Relaxed structures from a DFT study of an adlayer of atomic N on Co/Si-terminated CoSi2(110)

They can include metastable forms and reference structures, such as a clean host or a free molecule. Learned potentials proposed many of the starting structures, and made any amorphous part.

A slab (Co30N13Si60), relaxed in rev-vdW-DF2 with the first 54 atoms held:
103
Lattice="11.3475 0 0 -3.7825 10.6985 0 0 0 22.5" pbc="T T F"
Co 0 0 6
Si 6.935 0.446 6
Si 9.456 1.337 6
Co 5.043 1.783 6
Si 0.63 2.229 6
Si 3.152 3.12 6
Co -1.261 3.566 6
Si 5.674 4.012 6
Si 8.195 4.904 6
Co 3.783 5.349 6
Si -0.63 5.795 6
Si 1.891 6.687 6
Co -2.522 7.132 6
Si 4.413 7.578 6
Si 6.935 8.47 6
Co 2.522 8.915 6
Si -1.891 9.361 6
Si 0.63 10.253 6
Si 1.261 0.446 7.891
Co 8.195 0.892 7.891
Si 3.783 1.337 7.891
Si 6.304 2.229 7.891
Co 1.891 2.675 7.891
Si 8.826 3.12 7.891
Si 0 4.012 7.891
Co 6.935 4.458 7.891
Si 2.522 4.904 7.891
Si 5.043 5.795 7.891
Co 0.63 6.241 7.891
Si 7.565 6.687 7.891
Si -1.261 7.578 7.891
Co 5.674 8.024 7.891
Si 1.261 8.47 7.891
Si 3.782 9.361 7.891
Co -0.63 9.807 7.891
Si 6.304 10.253 7.891
Co 0 0 9.783
Si 6.935 0.446 9.783
Si 9.456 1.337 9.783
Co 5.043 1.783 9.783
Si 0.63 2.229 9.783
Si 3.152 3.12 9.783
Co -1.261 3.566 9.783
Si 5.674 4.012 9.783
Si 8.195 4.904 9.783
Co 3.783 5.349 9.783
Si -0.63 5.795 9.783
Si 1.891 6.687 9.783
Co -2.522 7.132 9.783
Si 4.413 7.578 9.783
Si 6.935 8.47 9.783
Co 2.522 8.915 9.783
Si -1.891 9.361 9.783
Si 0.63 10.253 9.783
Si 6.388 2.241 11.444
Si 5.992 10.223 11.36
Si 1.426 0.636 11.538
Si 2.5 4.944 11.528
Si -1.226 7.589 11.535
Si 1.157 8.342 11.519
Si 8.818 3.128 11.63
Si 5.03 5.859 11.626
Si 7.53 6.642 11.55
Si 3.939 1.422 11.709
Si -0.022 3.901 11.66
Si 3.568 9.386 11.728
Co 1.994 2.782 11.808
Co 5.618 8.059 11.791
Co -0.664 9.876 11.825
Co 8.172 0.941 12.008
Co 6.846 4.438 12.041
Co 0.558 6.104 12.009
Co 7.681 9.97 12.686
Co -2.228 6.5 13.161
Co 1.473 9.555 13.292
Co 5.654 2.244 13.458
Co 9.944 2.423 13.45
Si 3.535 3.076 13.621
Si 9.605 0.146 13.713
Co 2.674 5.454 13.671
Si -1.755 8.638 13.732
Si 7.291 7.596 13.768
Si 3.316 10.697 13.843
N -0.181 0.884 13.878
Si 1.093 2.091 13.865
Si 8.509 3.993 14
Si 4.711 8.003 14.01
N -0.377 9.657 13.97
N 6.784 3.898 14.09
Si -0.315 4.958 14.101
Si 5.619 5.186 14.1
N 0.91 6.157 14.079
Si 1.757 7.657 14.06
Si 3.859 0.596 14.25
N 4.075 4.52 14.413
N 8.059 9.001 14.421
N 5.568 0.537 14.536
N 0.049 3.34 14.453
N 3.292 7.158 14.475
N 9.43 5.311 14.619
N 5.972 6.823 14.636
N 4.699 9.77 14.584
N 2.694 1.797 14.657

A slab (Co30N13Si60), relaxed in rev-vdW-DF2 with the first 54 atoms held:
103
Lattice="11.3475 0 0 -3.7825 10.6985 0 0 0 22.5" pbc="T T F"
Co 0 0 6
Si 6.935 0.446 6
Si 9.456 1.337 6
Co 5.043 1.783 6
Si 0.63 2.229 6
Si 3.152 3.12 6
Co -1.261 3.566 6
Si 5.674 4.012 6
Si 8.195 4.904 6
Co 3.783 5.349 6
Si -0.63 5.795 6
Si 1.891 6.687 6
Co -2.522 7.132 6
Si 4.413 7.578 6
Si 6.935 8.47 6
Co 2.522 8.915 6
Si -1.891 9.361 6
Si 0.63 10.253 6
Si 1.261 0.446 7.891
Co 8.195 0.892 7.891
Si 3.783 1.337 7.891
Si 6.304 2.229 7.891
Co 1.891 2.675 7.891
Si 8.826 3.12 7.891
Si 0 4.012 7.891
Co 6.935 4.458 7.891
Si 2.522 4.904 7.891
Si 5.043 5.795 7.891
Co 0.63 6.241 7.891
Si 7.565 6.687 7.891
Si -1.261 7.578 7.891
Co 5.674 8.024 7.891
Si 1.261 8.47 7.891
Si 3.782 9.361 7.891
Co -0.63 9.807 7.891
Si 6.304 10.253 7.891
Co 0 0 9.783
Si 6.935 0.446 9.783
Si 9.456 1.337 9.783
Co 5.043 1.783 9.783
Si 0.63 2.229 9.783
Si 3.152 3.12 9.783
Co -1.261 3.566 9.783
Si 5.674 4.012 9.783
Si 8.195 4.904 9.783
Co 3.783 5.349 9.783
Si -0.63 5.795 9.783
Si 1.891 6.687 9.783
Co -2.522 7.132 9.783
Si 4.413 7.578 9.783
Si 6.935 8.47 9.783
Co 2.522 8.915 9.783
Si -1.891 9.361 9.783
Si 0.63 10.253 9.783
Si -1.078 7.745 11.419
Si 6.383 2.23 11.486
Si 8.774 3.159 11.524
Si 7.333 6.678 11.47
Si 1.274 8.38 11.549
Si -0.003 3.933 11.602
Si 2.437 4.862 11.553
Si 6.229 10.213 11.561
Si 1.23 0.401 11.67
Si 3.883 1.463 11.669
Co 1.885 2.641 11.69
Si 4.877 5.819 11.741
Co 8.256 0.969 11.82
Co 0.543 6.159 11.846
Co 5.538 8.081 11.823
Si 3.603 9.479 11.798
Co -0.573 9.952 11.9
Co 6.872 4.465 11.95
Co -2.201 6.47 12.761
Co 10.088 2.608 13.222
Co 1.518 9.556 13.343
Co 7.547 10.062 13.357
Co 5.625 2.486 13.481
Si 3.307 3.113 13.503
Co 3.081 5.495 13.603
Si -1.69 8.535 13.624
Si 7.363 7.459 13.738
Si 6.928 0.382 13.832
Si 9.393 0.548 13.83
Si 8.671 4.121 13.827
Si 4.787 7.503 13.809
Si 1.023 2.136 13.85
Si -0.189 5.108 13.981
N 1.154 6.149 13.98
N -0.344 9.53 14.015
Si 3.654 0.54 14.073
N -0.298 1.03 14.091
N 7.003 3.813 14.071
Si 5.777 5.003 14.053
Si 1.918 7.676 14.153
N 5.322 0.731 14.379
N 0.122 3.5 14.368
N 4.321 4.19 14.394
N -1.815 5.48 14.424
N 8.209 8.74 14.515
N 2.596 1.803 14.584
N 6.113 6.603 14.617
N 3.419 7.164 14.705
N 8.197 0.146 14.918

A slab (Co30N16Si60), relaxed in rev-vdW-DF2 with the first 54 atoms held:
106
Lattice="11.3475 0 0 -3.7825 10.6985 0 0 0 22.5" pbc="T T F"
Co 0 0 6
Si 6.935 0.446 6
Si 9.456 1.337 6
Co 5.043 1.783 6
Si 0.63 2.229 6
Si 3.152 3.12 6
Co -1.261 3.566 6
Si 5.674 4.012 6
Si 8.195 4.904 6
Co 3.783 5.349 6
Si -0.63 5.795 6
Si 1.891 6.687 6
Co -2.522 7.132 6
Si 4.413 7.578 6
Si 6.935 8.47 6
Co 2.522 8.915 6
Si -1.891 9.361 6
Si 0.63 10.253 6
Si 1.261 0.446 7.891
Co 8.195 0.892 7.891
Si 3.783 1.337 7.891
Si 6.304 2.229 7.891
Co 1.891 2.675 7.891
Si 8.826 3.12 7.891
Si 0 4.012 7.891
Co 6.935 4.458 7.891
Si 2.522 4.904 7.891
Si 5.043 5.795 7.891
Co 0.63 6.241 7.891
Si 7.565 6.687 7.891
Si -1.261 7.578 7.891
Co 5.674 8.024 7.891
Si 1.261 8.47 7.891
Si 3.782 9.361 7.891
Co -0.63 9.807 7.891
Si 6.304 10.253 7.891
Co 0 0 9.783
Si 6.935 0.446 9.783
Si 9.456 1.337 9.783
Co 5.043 1.783 9.783
Si 0.63 2.229 9.783
Si 3.152 3.12 9.783
Co -1.261 3.566 9.783
Si 5.674 4.012 9.783
Si 8.195 4.904 9.783
Co 3.783 5.349 9.783
Si -0.63 5.795 9.783
Si 1.891 6.687 9.783
Co -2.522 7.132 9.783
Si 4.413 7.578 9.783
Si 6.935 8.47 9.783
Co 2.522 8.915 9.783
Si -1.891 9.361 9.783
Si 0.63 10.253 9.783
Si 1.366 0.502 11.468
Si 5.127 5.718 11.511
Si 7.466 6.664 11.453
Si 6.22 10.226 11.547
Si 3.763 1.375 11.584
Si 8.804 3.091 11.573
Si -1.261 7.615 11.579
Si 1.163 8.454 11.565
Co 8.167 0.904 11.656
Si 6.275 2.228 11.693
Si -0.121 4.058 11.66
Si 2.578 4.853 11.668
Co 5.564 7.95 11.73
Si 3.785 9.392 11.658
Co -0.674 9.835 11.667
Co 1.777 2.667 11.848
Co 0.655 6.225 11.833
Co 7.021 4.489 11.862
N 10.709 0.059 13.194
N -1.997 7.41 13.298
Co 4.965 1.666 13.447
Co 9.709 3.904 13.429
Co 4.147 5.432 13.415
N 3.122 9.278 13.46
Si 9.671 1.45 13.61
Co 7.263 7.128 13.577
Co 1.257 0.678 13.668
Si 4.339 7.958 13.729
N 8.138 0.991 13.807
Si 0.503 3.017 13.842
Si 6.08 3.688 13.812
Co 1.609 8.066 13.757
Si -1.456 9.037 13.805
Si 6.696 0.252 13.948
Si 2.897 2.831 13.883
Si -1.029 6.058 13.875
N 0.61 6.474 13.941
N 4.379 3.659 13.979
Si 2.01 5.527 14.089
Si 7.156 9.312 14.18
N 3.15 6.851 14.348
N 2.948 1.218 14.539
N 5.897 8.205 14.465
N 0.088 9.123 14.554
N -0.881 2.494 14.671
N 1.724 3.935 14.7
Si 7.943 5.212 14.672
N -2.675 9.757 14.791
Si 4.109 0.04 14.945
N -1.769 5.198 15.113
N 5.63 0.689 15.183
N 6.876 4.081 15.23

A slab (Co30N16Si60), relaxed in rev-vdW-DF2 with the first 54 atoms held:
106
Lattice="11.3475 0 0 -3.7825 10.6985 0 0 0 22.5" pbc="T T F"
Co 0 0 6
Si 6.935 0.446 6
Si 9.456 1.337 6
Co 5.043 1.783 6
Si 0.63 2.229 6
Si 3.152 3.12 6
Co -1.261 3.566 6
Si 5.674 4.012 6
Si 8.195 4.904 6
Co 3.783 5.349 6
Si -0.63 5.795 6
Si 1.891 6.687 6
Co -2.522 7.132 6
Si 4.413 7.578 6
Si 6.935 8.47 6
Co 2.522 8.915 6
Si -1.891 9.361 6
Si 0.63 10.253 6
Si 1.261 0.446 7.891
Co 8.195 0.892 7.891
Si 3.783 1.337 7.891
Si 6.304 2.229 7.891
Co 1.891 2.675 7.891
Si 8.826 3.12 7.891
Si 0 4.012 7.891
Co 6.935 4.458 7.891
Si 2.522 4.904 7.891
Si 5.043 5.795 7.891
Co 0.63 6.241 7.891
Si 7.565 6.687 7.891
Si -1.261 7.578 7.891
Co 5.674 8.024 7.891
Si 1.261 8.47 7.891
Si 3.782 9.361 7.891
Co -0.63 9.807 7.891
Si 6.304 10.253 7.891
Co 0 0 9.783
Si 6.935 0.446 9.783
Si 9.456 1.337 9.783
Co 5.043 1.783 9.783
Si 0.63 2.229 9.783
Si 3.152 3.12 9.783
Co -1.261 3.566 9.783
Si 5.674 4.012 9.783
Si 8.195 4.904 9.783
Co 3.783 5.349 9.783
Si -0.63 5.795 9.783
Si 1.891 6.687 9.783
Co -2.522 7.132 9.783
Si 4.413 7.578 9.783
Si 6.935 8.47 9.783
Co 2.522 8.915 9.783
Si -1.891 9.361 9.783
Si 0.63 10.253 9.783
Si 0.218 4.038 11.432
Si 7.532 6.577 11.514
Si -1.202 7.669 11.473
Si 3.932 9.321 11.501
Si 1.315 0.42 11.578
Si 8.712 2.978 11.604
Si 5.049 5.82 11.625
Si 1.179 8.422 11.577
Co -0.556 9.889 11.644
Co 8.181 0.83 11.741
Si 3.799 1.382 11.687
Si 6.239 2.198 11.734
Co 1.9 2.658 11.656
Co 6.92 4.444 11.71
Si 2.56 4.901 11.675
Co 0.574 6.225 11.716
Co 5.821 8.038 11.742
Si 6.473 10.286 11.798
Co -1.478 4.508 12.671
N -1.863 7.722 13.134
N 3.428 8.822 13.264
Co 0.276 0.196 13.527
N 1.023 1.993 13.489
Co 3.907 5.262 13.476
Co 4.862 1.81 13.605
Co 1.812 7.825 13.646
Si 3.298 10.577 13.553
Si 2.547 3.05 13.742
Si 5.921 3.875 13.705
Si 4.392 7.407 13.694
N 8.315 0.926 13.834
Si -0.826 6.413 13.76
Co 7.794 6.807 13.795
Si 0.607 9.731 13.78
N 6.015 7.842 13.916
Si -0.043 3.307 14.034
N 4.204 3.474 14.133
N 5.567 0.199 14.165
Si -2.158 9.106 14.184
N 9.167 5.497 14.34
Si 8.657 3.847 14.531
N -0.827 10.01 14.568
Si 9.707 1.106 14.714
Si 1.767 5.713 14.732
N 3.193 6.631 14.741
N 0.5 6.822 14.736
Si 6.88 9.104 14.742
N 1.43 4.058 14.759
N 7.054 3.641 14.907
N 9.971 2.778 15.09
N 8.198 8.123 15.242
N 6.625 10.554 15.548

A slab (Co30N16Si60), relaxed in rev-vdW-DF2 with the first 54 atoms held:
106
Lattice="11.3475 0 0 -3.7825 10.6985 0 0 0 22.5" pbc="T T F"
Co 0 0 6
Si 6.935 0.446 6
Si 9.456 1.337 6
Co 5.043 1.783 6
Si 0.63 2.229 6
Si 3.152 3.12 6
Co -1.261 3.566 6
Si 5.674 4.012 6
Si 8.195 4.904 6
Co 3.783 5.349 6
Si -0.63 5.795 6
Si 1.891 6.687 6
Co -2.522 7.132 6
Si 4.413 7.578 6
Si 6.935 8.47 6
Co 2.522 8.915 6
Si -1.891 9.361 6
Si 0.63 10.253 6
Si 1.261 0.446 7.891
Co 8.195 0.892 7.891
Si 3.783 1.337 7.891
Si 6.304 2.229 7.891
Co 1.891 2.675 7.891
Si 8.826 3.12 7.891
Si 0 4.012 7.891
Co 6.935 4.458 7.891
Si 2.522 4.904 7.891
Si 5.043 5.795 7.891
Co 0.63 6.241 7.891
Si 7.565 6.687 7.891
Si -1.261 7.578 7.891
Co 5.674 8.024 7.891
Si 1.261 8.47 7.891
Si 3.782 9.361 7.891
Co -0.63 9.807 7.891
Si 6.304 10.253 7.891
Co 0 0 9.783
Si 6.935 0.446 9.783
Si 9.456 1.337 9.783
Co 5.043 1.783 9.783
Si 0.63 2.229 9.783
Si 3.152 3.12 9.783
Co -1.261 3.566 9.783
Si 5.674 4.012 9.783
Si 8.195 4.904 9.783
Co 3.783 5.349 9.783
Si -0.63 5.795 9.783
Si 1.891 6.687 9.783
Co -2.522 7.132 9.783
Si 4.413 7.578 9.783
Si 6.935 8.47 9.783
Co 2.522 8.915 9.783
Si -1.891 9.361 9.783
Si 0.63 10.253 9.783
Si 1.377 0.461 11.436
Si 5.153 5.776 11.507
Si 7.436 6.6 11.486
Si -1.143 7.65 11.463
Si 3.799 1.396 11.608
Si 8.864 3.114 11.642
Si 2.55 4.866 11.624
Si 1.192 8.484 11.553
Co 8.139 0.908 11.665
Si 6.239 2.22 11.678
Co 1.793 2.68 11.724
Si -0.128 4.077 11.73
Co 6.962 4.359 11.65
Si 3.793 9.358 11.655
Co -0.623 9.891 11.687
Si 6.244 10.244 11.67
Co 0.758 6.259 11.796
Co 5.588 8 11.89
N -1.651 7.354 13.15
N 10.614 0.131 13.342
Co 3.872 5.708 13.281
Co 7.811 7.617 13.319
N 2.959 9.362 13.381
Si 6.582 0.429 13.518
Co 4.92 1.838 13.508
Co 1.292 0.143 13.615
Co 9.844 3.792 13.556
Si 5.768 4.235 13.572
N 1.611 2.09 13.669
Co 1.534 8.086 13.746
N 8.051 1.099 13.823
N 4.127 3.773 13.769
Si -0.937 5.903 13.789
Si 9.642 1.487 13.906
N 0.658 6.404 13.966
Si -1.391 8.885 13.951
Si 4.244 8.232 14.062
Si 6.621 9.241 14.207
Si 3.627 0.182 14.3
Si 0.421 3.111 14.443
Si 2.048 5.599 14.495
Si 7.8 5.738 14.485
N 3.058 7.016 14.515
N -2.989 9.156 14.537
Si 2.937 2.858 14.599
N 0.158 9.203 14.627
N 6.482 4.85 14.936
N 9.363 5.254 14.94
N 10.367 2.432 15.105
N 5.29 8.947 15.15
N 3.866 1.578 15.245
N 1.739 4.059 15.207

A slab (Co30N16Si60), relaxed in rev-vdW-DF2 with the first 54 atoms held:
106
Lattice="11.3475 0 0 -3.7825 10.6985 0 0 0 22.5" pbc="T T F"
Co 0 0 6
Si 6.935 0.446 6
Si 9.456 1.337 6
Co 5.043 1.783 6
Si 0.63 2.229 6
Si 3.152 3.12 6
Co -1.261 3.566 6
Si 5.674 4.012 6
Si 8.195 4.904 6
Co 3.783 5.349 6
Si -0.63 5.795 6
Si 1.891 6.687 6
Co -2.522 7.132 6
Si 4.413 7.578 6
Si 6.935 8.47 6
Co 2.522 8.915 6
Si -1.891 9.361 6
Si 0.63 10.253 6
Si 1.261 0.446 7.891
Co 8.195 0.892 7.891
Si 3.783 1.337 7.891
Si 6.304 2.229 7.891
Co 1.891 2.675 7.891
Si 8.826 3.12 7.891
Si 0 4.012 7.891
Co 6.935 4.458 7.891
Si 2.522 4.904 7.891
Si 5.043 5.795 7.891
Co 0.63 6.241 7.891
Si 7.565 6.687 7.891
Si -1.261 7.578 7.891
Co 5.674 8.024 7.891
Si 1.261 8.47 7.891
Si 3.782 9.361 7.891
Co -0.63 9.807 7.891
Si 6.304 10.253 7.891
Co 0 0 9.783
Si 6.935 0.446 9.783
Si 9.456 1.337 9.783
Co 5.043 1.783 9.783
Si 0.63 2.229 9.783
Si 3.152 3.12 9.783
Co -1.261 3.566 9.783
Si 5.674 4.012 9.783
Si 8.195 4.904 9.783
Co 3.783 5.349 9.783
Si -0.63 5.795 9.783
Si 1.891 6.687 9.783
Co -2.522 7.132 9.783
Si 4.413 7.578 9.783
Si 6.935 8.47 9.783
Co 2.522 8.915 9.783
Si -1.891 9.361 9.783
Si 0.63 10.253 9.783
Si 7.478 6.579 11.422
Si 1.118 8.462 11.498
Si 3.743 1.273 11.552
Si 6.35 2.24 11.574
Co 1.803 2.699 11.617
Si 8.776 3.108 11.615
Si 2.522 4.841 11.566
Si 5.036 5.905 11.567
Si -1.238 7.544 11.561
Si 3.789 9.251 11.637
Si 6.266 10.288 11.583
Si 1.259 0.442 11.708
Si -0.194 4.069 11.735
Co -0.715 9.791 11.743
Co 6.795 4.45 11.812
Co 0.719 6.216 11.781
Co 5.795 8.081 11.827
Co 8.086 0.783 11.97
Co 5.263 1.28 13.21
Co 4.06 4.868 13.23
N 1.409 1.81 13.306
N -1.853 7.149 13.26
N 3.162 8.687 13.376
Co 9.733 3.698 13.527
Co 7.503 6.967 13.513
Co 1.352 7.923 13.597
Si 4.23 7.264 13.74
Si 5.872 3.427 13.798
Si -1.35 8.756 13.83
Si 7.001 9.112 13.763
N 4.208 2.92 13.91
Si -0.989 5.765 13.9
N 0.697 6.151 13.872
Si 3.096 10.395 13.934
Co -2.471 10.558 13.852
N 8.363 0.426 14.012
N 5.846 7.774 13.968
Si 0.321 2.904 14.148
Si 2.072 5.21 14.359
Si 2.75 2.26 14.49
Si 9.797 0.81 14.722
Si 7.842 5.098 14.73
N 3.474 6.09 14.716
N 0.042 8.749 14.845
N 5.651 0.267 14.931
N 10.277 2.372 14.916
N 1.683 3.652 14.982
N 7.145 10.306 14.955
N 6.816 3.837 15.102
Si 0.302 10.414 15.076
N 9.487 5.041 15.16
N 2.777 0.742 15.265

A slab (Co30N16Si60, net moment 1.1 μB), relaxed in rev-vdW-DF2 with the first 54 atoms held:
106
Lattice="11.3475 0 0 -3.7825 10.6985 0 0 0 22.5" pbc="T T F"
Co 0 0 6
Si 6.935 0.446 6
Si 9.456 1.337 6
Co 5.043 1.783 6
Si 0.63 2.229 6
Si 3.152 3.12 6
Co -1.261 3.566 6
Si 5.674 4.012 6
Si 8.195 4.904 6
Co 3.783 5.349 6
Si -0.63 5.795 6
Si 1.891 6.687 6
Co -2.522 7.132 6
Si 4.413 7.578 6
Si 6.935 8.47 6
Co 2.522 8.915 6
Si -1.891 9.361 6
Si 0.63 10.253 6
Si 1.261 0.446 7.891
Co 8.195 0.892 7.891
Si 3.783 1.337 7.891
Si 6.304 2.229 7.891
Co 1.891 2.675 7.891
Si 8.826 3.12 7.891
Si 0 4.012 7.891
Co 6.935 4.458 7.891
Si 2.522 4.904 7.891
Si 5.043 5.795 7.891
Co 0.63 6.241 7.891
Si 7.565 6.687 7.891
Si -1.261 7.578 7.891
Co 5.674 8.024 7.891
Si 1.261 8.47 7.891
Si 3.782 9.361 7.891
Co -0.63 9.807 7.891
Si 6.304 10.253 7.891
Co 0 0 9.783
Si 6.935 0.446 9.783
Si 9.456 1.337 9.783
Co 5.043 1.783 9.783
Si 0.63 2.229 9.783
Si 3.152 3.12 9.783
Co -1.261 3.566 9.783
Si 5.674 4.012 9.783
Si 8.195 4.904 9.783
Co 3.783 5.349 9.783
Si -0.63 5.795 9.783
Si 1.891 6.687 9.783
Co -2.522 7.132 9.783
Si 4.413 7.578 9.783
Si 6.935 8.47 9.783
Co 2.522 8.915 9.783
Si -1.891 9.361 9.783
Si 0.63 10.253 9.783
Si 0.222 4.038 11.433
Si 7.539 6.582 11.524
Si -1.183 7.674 11.463
Si 3.925 9.318 11.502
Si 1.313 0.421 11.578
Si 8.706 2.967 11.599
Si 5.05 5.82 11.622
Si 1.177 8.424 11.575
Co -0.554 9.903 11.635
Co 8.175 0.821 11.742
Si 3.804 1.387 11.692
Si 6.238 2.196 11.735
Co 1.904 2.655 11.651
Co 6.922 4.447 11.716
Si 2.567 4.896 11.677
Co 0.588 6.219 11.711
Co 5.814 8.038 11.738
Si 6.479 10.287 11.805
Co -1.483 4.485 12.662
N -1.837 7.703 13.106
N 3.413 8.822 13.262
Co 0.299 0.17 13.535
N 1.036 1.974 13.477
Co 3.913 5.257 13.476
Co 4.859 1.808 13.613
Co 1.795 7.829 13.644
Si 3.281 10.573 13.561
Si 2.56 3.03 13.74
Si 5.938 3.864 13.713
Si 4.377 7.409 13.694
N 8.317 0.901 13.83
Si -0.866 6.385 13.765
Co 7.716 6.736 13.826
Si 0.58 9.735 13.781
N 5.999 7.843 13.909
Si -0.035 3.284 14.021
N 4.214 3.478 14.131
N 5.55 0.191 14.181
Si -2.168 9.039 14.184
N 9.16 5.448 14.367
Si 8.666 3.807 14.553
N -0.867 9.998 14.556
Si 9.727 1.068 14.687
N 1.433 4.041 14.747
Si 1.759 5.697 14.703
N 3.179 6.626 14.731
N 0.488 6.803 14.7
Si 6.885 9.072 14.761
N 7.06 3.593 14.919
N 9.988 2.74 15.075
N 8.189 8.074 15.255
N 6.627 10.526 15.552

A slab (Co30N17Si60), relaxed in rev-vdW-DF2 with the first 54 atoms held:
107
Lattice="11.3475 0 0 -3.7825 10.6985 0 0 0 22.5" pbc="T T F"
Co 0 0 6
Si 6.935 0.446 6
Si 9.456 1.337 6
Co 5.043 1.783 6
Si 0.63 2.229 6
Si 3.152 3.12 6
Co -1.261 3.566 6
Si 5.674 4.012 6
Si 8.195 4.904 6
Co 3.783 5.349 6
Si -0.63 5.795 6
Si 1.891 6.687 6
Co -2.522 7.132 6
Si 4.413 7.578 6
Si 6.935 8.47 6
Co 2.522 8.915 6
Si -1.891 9.361 6
Si 0.63 10.253 6
Si 1.261 0.446 7.891
Co 8.195 0.892 7.891
Si 3.783 1.337 7.891
Si 6.304 2.229 7.891
Co 1.891 2.675 7.891
Si 8.826 3.12 7.891
Si 0 4.012 7.891
Co 6.935 4.458 7.891
Si 2.522 4.904 7.891
Si 5.043 5.795 7.891
Co 0.63 6.241 7.891
Si 7.565 6.687 7.891
Si -1.261 7.578 7.891
Co 5.674 8.024 7.891
Si 1.261 8.47 7.891
Si 3.782 9.361 7.891
Co -0.63 9.807 7.891
Si 6.304 10.253 7.891
Co 0 0 9.783
Si 6.935 0.446 9.783
Si 9.456 1.337 9.783
Co 5.043 1.783 9.783
Si 0.63 2.229 9.783
Si 3.152 3.12 9.783
Co -1.261 3.566 9.783
Si 5.674 4.012 9.783
Si 8.195 4.904 9.783
Co 3.783 5.349 9.783
Si -0.63 5.795 9.783
Si 1.891 6.687 9.783
Co -2.522 7.132 9.783
Si 4.413 7.578 9.783
Si 6.935 8.47 9.783
Co 2.522 8.915 9.783
Si -1.891 9.361 9.783
Si 0.63 10.253 9.783
Si 1.378 0.462 11.492
Si 2.415 4.823 11.493
Si 5.071 5.808 11.539
Si 7.493 6.603 11.455
Si 6.289 2.341 11.586
Si 8.807 3.146 11.598
Si -1.215 7.639 11.568
Si 1.16 8.431 11.559
Si 3.867 9.327 11.591
Si 6.238 10.27 11.615
Co 8.05 0.893 11.692
Si 3.977 1.288 11.716
Si -0.092 3.957 11.727
Co 0.667 6.188 11.713
Co 5.745 8.006 11.654
Co 2.026 2.63 11.794
Co -0.599 9.862 11.76
Co 6.91 4.477 11.889
Co 3.802 4.985 13.185
N -1.774 7.247 13.243
N 3.462 8.72 13.31
N 6.706 10.623 13.325
Co 5.778 1.325 13.51
Co 9.847 3.636 13.491
Co 7.656 7.224 13.533
Co 1.836 7.685 13.536
N 7.729 0.891 13.61
N 1.509 1.657 13.592
Si 4.335 7.168 13.551
Co -2.668 10.484 13.635
Si -0.979 5.773 13.723
Si 0.807 9.676 13.837
Si 5.537 3.606 13.933
N 0.653 6.228 13.891
N 5.9 7.713 13.878
Si 2.87 2.766 13.996
N -0.885 9.819 13.961
Si 9.331 0.94 14.319
Si 0.32 2.717 14.335
Si 1.934 5.234 14.418
Si 7.796 5.187 14.443
N 4.447 2.33 14.47
Si 6.383 9.249 14.465
Si 3.557 10.1 14.46
N 3.209 6.35 14.59
N 8.059 8.9 14.63
Si -1.62 8.382 14.691
N 1.93 10.462 14.84
N 9.426 5.017 14.921
N 10.172 2.236 14.957
N 1.641 3.671 15.044
N 6.633 4.177 15.046
N 5.129 10.126 15.286

A slab (Co30N17Si60), relaxed in rev-vdW-DF2 with the first 54 atoms held:
107
Lattice="11.3475 0 0 -3.7825 10.6985 0 0 0 22.5" pbc="T T F"
Co 0 0 6
Si 6.935 0.446 6
Si 9.456 1.337 6
Co 5.043 1.783 6
Si 0.63 2.229 6
Si 3.152 3.12 6
Co -1.261 3.566 6
Si 5.674 4.012 6
Si 8.195 4.904 6
Co 3.783 5.349 6
Si -0.63 5.795 6
Si 1.891 6.687 6
Co -2.522 7.132 6
Si 4.413 7.578 6
Si 6.935 8.47 6
Co 2.522 8.915 6
Si -1.891 9.361 6
Si 0.63 10.253 6
Si 1.261 0.446 7.891
Co 8.195 0.892 7.891
Si 3.783 1.337 7.891
Si 6.304 2.229 7.891
Co 1.891 2.675 7.891
Si 8.826 3.12 7.891
Si 0 4.012 7.891
Co 6.935 4.458 7.891
Si 2.522 4.904 7.891
Si 5.043 5.795 7.891
Co 0.63 6.241 7.891
Si 7.565 6.687 7.891
Si -1.261 7.578 7.891
Co 5.674 8.024 7.891
Si 1.261 8.47 7.891
Si 3.782 9.361 7.891
Co -0.63 9.807 7.891
Si 6.304 10.253 7.891
Co 0 0 9.783
Si 6.935 0.446 9.783
Si 9.456 1.337 9.783
Co 5.043 1.783 9.783
Si 0.63 2.229 9.783
Si 3.152 3.12 9.783
Co -1.261 3.566 9.783
Si 5.674 4.012 9.783
Si 8.195 4.904 9.783
Co 3.783 5.349 9.783
Si -0.63 5.795 9.783
Si 1.891 6.687 9.783
Co -2.522 7.132 9.783
Si 4.413 7.578 9.783
Si 6.935 8.47 9.783
Co 2.522 8.915 9.783
Si -1.891 9.361 9.783
Si 0.63 10.253 9.783
Si 1.358 0.44 11.445
Si 5.071 5.884 11.514
Si 7.521 6.623 11.517
Si -1.163 7.595 11.514
Si 6.31 2.322 11.575
Si 8.777 3.141 11.596
Si 2.583 4.78 11.599
Si 1.173 8.432 11.581
Si 3.862 9.348 11.612
Si 6.241 10.291 11.605
Co 8.057 0.896 11.666
Si 3.957 1.333 11.717
Co 1.947 2.596 11.745
Si -0.079 3.984 11.71
Co 5.759 8.056 11.675
Co -0.587 9.895 11.743
Co 6.827 4.489 11.754
Co 0.722 6.143 11.875
N -1.733 7.506 13.182
N 10.458 0.051 13.299
Co 4.219 4.999 13.302
N 3.442 8.821 13.357
Co 5.715 1.46 13.529
Co 9.775 3.801 13.494
Si 4.393 7.306 13.523
Co 1.865 7.707 13.52
Co 1.067 0.038 13.627
N 7.647 0.981 13.602
N 1.518 1.819 13.648
Co 7.731 7.402 13.562
Si 6.042 3.643 13.834
N -0.815 10.136 13.799
Si 2.865 2.966 13.858
Si 1.87 5.484 13.868
N 5.953 7.854 13.903
Si 0.316 2.949 14.224
Si -0.442 6.638 14.166
Si 9.275 1.071 14.254
N 4.507 2.88 14.325
Si 8.218 5.492 14.445
N 3.251 6.375 14.421
Si -1.67 8.769 14.422
Si 0.677 9.431 14.422
Si 6.391 9.409 14.491
Si 3.49 10.21 14.493
N 1.62 4.011 14.734
N -1.415 5.319 14.68
N 10.166 2.389 14.806
N 7.325 4.13 14.813
N 8.073 9.151 14.762
N 1.869 10.526 14.922
N -0.297 8.069 15.254
N 5.108 10.284 15.269
